Relaxed structures from a DFT study of COS adsorbed on hydroxylated anatase TiO2(001), with 4.7 terminal OH per nm²

They can include metastable forms and reference structures, such as a clean host or a free molecule. Learned potentials proposed many of the starting structures, and made any amorphous part.

A slab (CH12O79STi36), relaxed in r2SCAN+rVV10 with the first 63 atoms held:
129
Lattice="11.3252 0 0 0 11.3252 0 0 0 29" pbc="T T F"
H 8.209 0.358 5
H 1.219 0.565 5.51
H 5.074 3.08 5.616
O 7.602 0.597 5.709
H 11.316 2.146 5.725
O 0.296 0.587 5.818
O 3.492 0.589 5.821
H 3.692 1.567 5.768
H 7.426 2.144 5.76
O 11.254 3.138 5.788
O 4.137 3.077 5.883
O 7.269 3.125 5.881
O 0.017 5.879 6.621
O 3.733 5.895 6.627
O 7.56 5.909 6.598
O 11.28 9.149 6.622
O 3.805 9.166 6.598
O 7.571 9.197 6.658
Ti 11.31 4.165 7.205
Ti 3.755 10.856 7.22
Ti 7.536 10.867 7.233
Ti 3.772 4.221 7.28
Ti 7.527 4.213 7.252
Ti 11.322 10.812 7.269
Ti -0.001 7.499 7.414
Ti 3.772 7.538 7.405
Ti 7.549 7.511 7.417
O 9.453 11.131 7.65
O 5.666 11.151 7.643
O 1.909 3.917 7.657
O 9.411 4.004 7.693
O 5.644 4.198 7.778
O 5.663 7.532 7.775
O 9.434 7.519 7.785
O 1.884 7.566 7.78
O 1.871 10.9 7.752
O 3.765 3.738 9.233
O 7.541 3.722 9.218
O 11.323 3.737 9.187
O 7.551 11.246 9.197
O 11.315 11.25 9.237
O 3.781 11.277 9.204
O 3.774 7.502 9.328
O 7.546 7.479 9.333
O 11.324 7.494 9.337
Ti 1.874 3.714 9.639
Ti 9.431 3.734 9.633
Ti 5.655 11.305 9.639
Ti 9.438 11.298 9.65
Ti 5.659 3.75 9.663
Ti 1.887 7.501 9.727
Ti 5.658 7.518 9.728
Ti 9.437 7.51 9.728
Ti 1.89 11.271 9.658
O 1.877 1.839 10.058
O 5.665 1.846 10.059
O 9.434 1.844 10.06
O 1.883 5.615 10.093
O 5.657 5.631 10.125
O 9.435 5.617 10.103
O 1.894 9.389 10.119
O 5.66 9.404 10.093
O 9.427 9.398 10.096
O 5.646 11.286 11.605
O 9.439 11.295 11.636
O 1.873 3.721 11.671
O 5.664 3.722 11.693
O 9.431 3.724 11.679
O 1.884 7.511 11.672
O 5.66 7.517 11.7
O 9.428 7.508 11.687
O 1.883 11.294 11.657
Ti 1.883 9.413 12.041
Ti 5.656 9.409 12.032
Ti 9.428 9.414 12.029
Ti 5.652 1.828 12.08
Ti 1.886 1.861 12.104
Ti 9.43 1.864 12.096
Ti 1.881 5.611 12.096
Ti 5.667 5.588 12.125
Ti 9.433 5.6 12.126
O 3.768 9.412 12.437
O 7.543 9.412 12.426
O 11.319 9.384 12.43
O 3.761 1.842 12.533
O 7.551 1.817 12.507
O 11.316 1.812 12.546
O 3.777 5.618 12.528
O 11.323 5.595 12.539
O 7.541 5.614 12.574
O 5.667 1.429 13.973
O 1.895 6.024 13.993
O 1.877 9.425 13.995
O 9.431 9.427 13.974
O 5.659 9.474 13.982
O 1.882 1.716 14.093
O 9.413 1.695 14.089
O 5.632 5.783 14.115
O 9.452 5.869 14.067
Ti 7.544 9.405 14.35
Ti 11.315 9.403 14.345
Ti 3.77 9.433 14.356
Ti 0.007 1.438 14.512
Ti 3.789 1.419 14.516
Ti 7.54 1.39 14.475
Ti 0.011 6.085 14.509
Ti 3.771 6.099 14.482
Ti 7.555 6.052 14.557
O 3.805 7.778 15.116
O 7.522 7.77 15.121
O 11.309 7.787 15.142
O 7.585 11.056 15.143
O 11.302 11.096 15.1
O 3.73 11.062 15.162
O 4.084 2.498 15.895
O 7.18 2.517 15.883
O 0.233 5.027 15.908
O 3.425 4.974 15.906
O 11.274 2.491 16.028
H 3.865 3.474 15.968
H 0.089 4.043 16.022
O 7.619 5.059 16.003
H 6.239 2.519 16.141
H 7.544 4.069 16.055
H 2.492 4.977 16.181
H 10.708 2.175 16.745
O 9.493 0.686 17.578
S 9.407 9.297 17.585
C 9.456 10.85 17.579

A slab (CH12O79STi36), relaxed in r2SCAN+rVV10 with the first 63 atoms held:
129
Lattice="11.3252 0 0 0 11.3252 0 0 0 29" pbc="T T F"
H 8.209 0.358 5
H 1.219 0.565 5.51
H 5.074 3.08 5.616
O 7.602 0.597 5.709
H 11.316 2.146 5.725
O 0.296 0.587 5.818
O 3.492 0.589 5.821
H 3.692 1.567 5.768
H 7.426 2.144 5.76
O 11.254 3.138 5.788
O 4.137 3.077 5.883
O 7.269 3.125 5.881
O 0.017 5.879 6.621
O 3.733 5.895 6.627
O 7.56 5.909 6.598
O 11.28 9.149 6.622
O 3.805 9.166 6.598
O 7.571 9.197 6.658
Ti 11.31 4.165 7.205
Ti 3.755 10.856 7.22
Ti 7.536 10.867 7.233
Ti 3.772 4.221 7.28
Ti 7.527 4.213 7.252
Ti 11.322 10.812 7.269
Ti -0.001 7.499 7.414
Ti 3.772 7.538 7.405
Ti 7.549 7.511 7.417
O 9.453 11.131 7.65
O 5.666 11.151 7.643
O 1.909 3.917 7.657
O 9.411 4.004 7.693
O 5.644 4.198 7.778
O 5.663 7.532 7.775
O 9.434 7.519 7.785
O 1.884 7.566 7.78
O 1.871 10.9 7.752
O 3.765 3.738 9.233
O 7.541 3.722 9.218
O 11.323 3.737 9.187
O 7.551 11.246 9.197
O 11.315 11.25 9.237
O 3.781 11.277 9.204
O 3.774 7.502 9.328
O 7.546 7.479 9.333
O 11.324 7.494 9.337
Ti 1.874 3.714 9.639
Ti 9.431 3.734 9.633
Ti 5.655 11.305 9.639
Ti 9.438 11.298 9.65
Ti 5.659 3.75 9.663
Ti 1.887 7.501 9.727
Ti 5.658 7.518 9.728
Ti 9.437 7.51 9.728
Ti 1.89 11.271 9.658
O 1.877 1.839 10.058
O 5.665 1.846 10.059
O 9.434 1.844 10.06
O 1.883 5.615 10.093
O 5.657 5.631 10.125
O 9.435 5.617 10.103
O 1.894 9.389 10.119
O 5.66 9.404 10.093
O 9.427 9.398 10.096
O 5.65 11.287 11.606
O 9.441 11.296 11.638
O 1.871 3.72 11.673
O 5.672 3.722 11.693
O 9.426 3.725 11.677
O 1.888 7.511 11.671
O 5.658 7.517 11.7
O 9.431 7.509 11.688
O 1.884 11.292 11.654
Ti 1.888 9.411 12.039
Ti 5.658 9.409 12.032
Ti 9.433 9.415 12.03
Ti 5.657 1.828 12.082
Ti 1.885 1.856 12.108
Ti 9.43 1.868 12.093
Ti 1.879 5.609 12.095
Ti 5.669 5.587 12.125
Ti 9.43 5.602 12.125
O 3.772 9.415 12.44
O 7.546 9.409 12.424
O 11.324 9.382 12.43
O 3.766 1.846 12.529
O 7.555 1.812 12.513
O 11.312 1.814 12.546
O 3.777 5.613 12.529
O 11.321 5.595 12.538
O 7.54 5.622 12.574
O 5.669 1.434 13.977
O 1.892 6.029 13.99
O 1.883 9.416 13.992
O 9.438 9.434 13.976
O 5.661 9.476 13.982
O 1.883 1.676 14.079
O 9.416 1.727 14.098
O 5.632 5.78 14.116
O 9.45 5.861 14.067
Ti 7.547 9.408 14.346
Ti 11.323 9.399 14.344
Ti 3.773 9.43 14.361
Ti 3.787 1.416 14.507
Ti 7.542 1.394 14.486
Ti 11.31 1.433 14.513
Ti 0.006 6.082 14.506
Ti 3.771 6.093 14.478
Ti 7.555 6.056 14.562
O 3.815 7.771 15.113
O 7.53 7.777 15.123
O 11.298 7.783 15.139
O 7.595 11.058 15.14
O 11.321 11.092 15.101
O 3.736 11.061 15.166
O 4.054 2.498 15.89
O 7.174 2.515 15.895
O 0.234 5.018 15.903
O 3.404 4.974 15.904
O 11.324 2.471 16.04
H 3.841 3.475 15.962
H 0.082 4.037 16.025
O 7.613 5.059 16.001
H 7.546 4.069 16.062
H 2.461 4.972 16.147
H 6.234 2.517 16.155
H 0.477 2.096 16.792
O 1.735 0.664 17.621
S 1.894 9.28 17.584
C 1.806 10.831 17.602
